Relaxed crystal structures

TiNb2N (P4/nmm), relaxed in r2SCAN:
{"group": "P4/nmm", "origin": 2, "cell": {"a": 3.139, "c": 11.424}, "sites": [["Ti", "2c", 0.25, 0.25, 0.0859], ["Nb", "2c", 0.25, 0.25, 0.4274], ["Nb", "2c", 0.25, 0.25, 0.7271], ["N", "2c", 0.25, 0.25, 0.9099]]}

TiTa2N (P4/nmm), relaxed in r2SCAN:
{"group": "P4/nmm", "origin": 2, "cell": {"a": 3.16, "c": 11.322}, "sites": [["Ti", "2c", 0.25, 0.25, 0.0862], ["Ta", "2c", 0.25, 0.25, 0.4251], ["Ta", "2c", 0.25, 0.25, 0.7272], ["N", "2c", 0.25, 0.25, 0.9086]]}
